Relaxed surfaces of LuThCuS4 (P4122)

Miller indices refer to the conventional cell with roughly a = 7.7 Å, c = 10.9 Å. A slab's termination, or an adsorbate's site, needn't be the most stable one. Unless it was free, the lattice is the bulk crystal's, which may come from another functional.

A (001) slab (8 Cu, 8 Lu, 32 S and 8 Th atoms), relaxed in r2SCAN with the first 26 atoms held:
56
Lattice="7.7766 0 0 0 15.5533 0 0 0 26.6208" pbc="T T F"
Lu 1.8 0 11.935
S 3.766 1.896 11.893
Th 1.774 3.888 11.935
S 7.682 5.914 11.859
Lu 1.8 7.777 11.935
S 3.766 9.672 11.893
Th 1.774 11.665 11.935
S 7.682 13.691 11.859
S 7.682 1.862 12.011
S 3.766 5.881 11.977
S 7.682 9.639 12.011
S 3.766 13.658 11.977
Cu 5.8 5.8 13.31
Cu 5.8 13.576 13.31
S 5.881 3.766 14.643
S 1.862 7.682 14.61
S 5.881 11.543 14.643
S 1.862 15.459 14.61
Lu 0 1.8 14.686
Th 3.888 1.774 14.686
S 1.896 3.766 14.728
Lu 0 9.577 14.686
Th 3.888 9.551 14.686
S 1.896 11.543 14.728
S 5.914 7.682 14.761
S 5.914 15.459 14.761
S 5.97 0.108 8.949
S 5.952 4.044 9.043
S 5.995 7.847 8.958
S 5.966 11.862 9.043
S 1.913 11.961 9.058
S 1.959 4.225 9.171
S 1.905 7.73 9.193
Cu 1.697 9.847 9.18
Lu 7.728 5.919 9.285
Th 4.098 5.96 9.272
Th 4.086 13.796 9.27
Lu 7.729 13.805 9.289
S 1.94 15.482 9.289
Cu 6.517 9.849 9.992
Cu 6.357 2.055 10.098
Cu 2.053 6.421 16.563
Cu 2.071 14.225 16.597
Th 5.965 4.173 17.338
Lu 5.99 7.81 17.336
S 7.773 9.701 17.329
Lu 5.958 15.432 17.331
Cu 2.05 1.734 17.428
S 7.689 1.927 17.427
Th 6.011 11.782 17.362
S 4.186 9.721 17.452
S 4.184 1.934 17.556
S 4.057 5.99 17.574
S 4.071 13.708 17.585
S 0.085 5.986 17.664
S 0.088 13.758 17.673

A (101) slab (16 Cu, 16 Lu, 64 S and 16 Th atoms), relaxed in r2SCAN:
112
Lattice="13.472 0 0 0 15.5533 0 0 0 28.3204" pbc="T T F"
Lu 4.438 9.604 8.084
Th 11.122 13.812 8.122
S 6.72 1.698 9.221
S 6.655 9.737 9.167
S 3.393 3.84 9.27
S 10.075 4.03 9.327
S 3.474 7.704 9.289
S 3.297 11.444 9.29
S 6.805 6.003 9.355
S 10.135 7.96 9.438
S 10.043 11.839 9.386
S 13.352 13.609 9.396
S 3.455 15.28 9.376
S 13.3 1.732 9.478
S 0.008 6.092 9.524
Cu 8.928 9.792 9.51
Cu 2.19 13.476 9.528
S 6.903 13.562 9.55
S 10.066 0.062 9.562
Cu 8.78 2.304 9.583
Cu 2.146 5.623 9.601
S 13.419 9.801 9.694
Th 5.774 3.82 10.627
Th 2.294 1.787 10.722
Lu 9.047 5.997 10.726
Th 12.328 3.997 10.824
Lu 5.652 15.524 10.817
Lu 5.726 7.733 10.899
Lu 12.174 7.797 11.003
Th 5.658 11.687 11.027
Lu 12.273 0.067 11.226
Th 2.182 9.389 11.19
Lu 8.915 13.745 11.207
Th 12.274 11.642 11.321
S 4.578 1.894 12.378
S 4.557 5.873 12.38
S 7.862 7.921 12.399
S 1.172 3.747 12.516
S 7.922 3.993 12.468
S 11.105 5.881 12.489
S 4.587 9.632 12.55
S 4.467 13.624 12.533
S 1.067 15.455 12.508
S 7.798 0.067 12.56
S 11.27 1.976 12.621
S 7.907 11.748 12.648
S 1.166 11.539 12.7
S 11.112 13.715 12.686
S 0.905 7.661 12.753
S 11.193 9.664 12.775
Cu 8.98 2.011 13.209
Cu 2.268 5.764 13.181
Cu 8.951 9.704 13.549
Cu 2.253 13.618 13.481
Lu 0.087 1.842 14.016
Th 6.836 5.981 14.019
Lu 13.39 9.619 14.305
Th 6.641 13.758 14.301
Cu 4.526 1.928 14.771
Cu 11.224 5.841 14.84
Cu 4.496 9.787 15.111
Cu 11.209 13.541 15.14
S 2.284 1.887 15.546
S 12.311 3.763 15.621
S 2.365 5.939 15.634
S 12.571 15.438 15.567
S 5.57 3.971 15.672
S 2.207 9.753 15.7
S 8.89 1.855 15.77
S 9.01 5.848 15.788
S 12.41 7.678 15.813
S 5.679 7.844 15.76
S 12.305 11.523 15.804
S 2.372 13.658 15.831
S 5.615 0.144 15.922
S 8.899 9.671 15.942
S 5.555 11.769 15.852
S 8.919 13.649 15.94
Th 1.203 3.865 16.999
Th 11.295 1.612 17.13
Lu 4.562 5.969 17.113
Lu 1.204 7.844 17.094
Lu 1.303 0.02 17.317
Th 7.819 3.911 17.293
Lu 7.751 15.51 17.421
Lu 7.824 7.748 17.503
Th 1.149 11.774 17.496
Th 11.183 9.563 17.598
Lu 4.43 13.774 17.594
Th 7.703 11.596 17.694
S 0.058 2.024 18.627
Cu 4.697 10.08 18.737
Cu 11.331 13.4 18.719
Cu 4.548 2.015 18.81
Cu 11.287 5.699 18.793
S 6.574 5.786 18.771
S 3.411 7.839 18.758
S 0.177 9.509 18.842
S 13.469 13.868 18.796
S 3.342 0.183 18.882
S 3.433 4.063 18.935
S 0.125 5.833 18.924
S 10.022 7.504 18.945
S 10.179 3.667 19.03
S 3.402 11.807 18.994
S 6.672 13.78 18.966
S 10.003 15.481 19.031
S 6.757 9.475 19.1
S 10.084 11.617 19.05
S 6.822 1.96 19.153
Lu 9.039 1.827 20.236
Th 2.355 6.036 20.198

A (111) slab (12 Cu, 12 Lu, 48 S and 12 Th atoms), relaxed in r2SCAN with the first 36 atoms held:
84
Lattice="10.9978 0 0 5.4989 12.2986 0 0 0 30.2827" pbc="T T F"
Cu 10.998 12.28 12.09
Lu 4.226 4.352 12.572
S 6.883 4.43 12.586
S 12.493 4.368 12.635
S 9.502 10.47 12.729
Lu 6.772 10.41 12.754
S 15.113 10.468 12.809
Cu 13.701 8.611 13.278
S 4.115 6.755 13.747
Lu 6.772 6.812 13.802
S 9.502 6.752 13.827
S 6.994 0.556 13.921
S 1.384 0.494 13.971
Lu 9.725 0.572 13.984
Cu 10.998 4.943 14.466
S 4.176 3.094 14.996
Th 6.994 3.131 15.015
S 9.748 3.013 15.081
S 6.749 9.155 15.097
S 12.32 9.135 15.212
Th 9.503 9.173 15.23
Cu 2.796 1.233 15.737
Th 4.004 5.591 16.245
S 6.822 5.629 16.263
S 12.248 5.609 16.378
S 15.247 11.751 16.394
Th 12.493 11.633 16.46
S 9.675 11.67 16.479
Cu 5.499 9.821 17.009
Lu 9.725 1.894 17.491
S 1.384 1.972 17.504
S 6.994 1.909 17.554
S 4.003 8.012 17.647
S 9.614 8.009 17.727
Lu 12.271 7.952 17.673
Cu 8.202 6.153 18.197
S 9.304 0.064 7.651
S 4.559 0.718 7.841
Lu 7.067 1.012 8.266
S 9.717 9.232 8.874
S 6.944 3.365 9.017
S 14.39 8.824 8.998
S 1.749 3.192 9.086
Cu 9.08 11.406 9.075
Lu 4.398 2.919 9.188
Lu 12.081 9.65 9.619
Th 15.287 11.336 10.004
S 4.255 5.432 10.197
S 9.849 5.407 10.244
Th 12.521 5.673 10.191
Cu 4.719 7.65 10.312
S 7.063 11.572 10.298
S 12.563 11.949 10.486
Cu 8.424 3.601 10.751
Th 9.324 7.879 11.208
S 9.721 1.635 11.453
Th 1.46 1.802 11.475
S 6.597 8.08 11.476
S 4.255 1.9 11.569
S 12.096 8.063 11.652
S 9.341 4.224 18.705
S 3.725 4.292 18.713
Lu 11.994 4.451 18.793
Lu 9.632 10.464 18.805
S 12.346 10.337 18.942
S 6.953 10.611 18.925
Cu 5.522 2.758 19.26
S 9.726 0.434 19.726
S 4.265 0.734 19.74
S 7.111 7.191 20.033
Th 1.452 0.96 20.064
Th 4.461 6.594 20.072
S 12.568 6.721 20.072
Cu 11.674 8.722 20.448
Cu 13.87 11.081 20.766
Th 8.461 2.596 20.874
S 6.205 4.02 21.023
S 11.338 3.161 21.177
S 4.256 9.115 21.338
Th 6.94 9.477 21.357
S 9.835 9.532 21.389
Lu 10.284 12.004 21.956
S 7.274 0.329 22.164
S 7.667 11.966 22.488
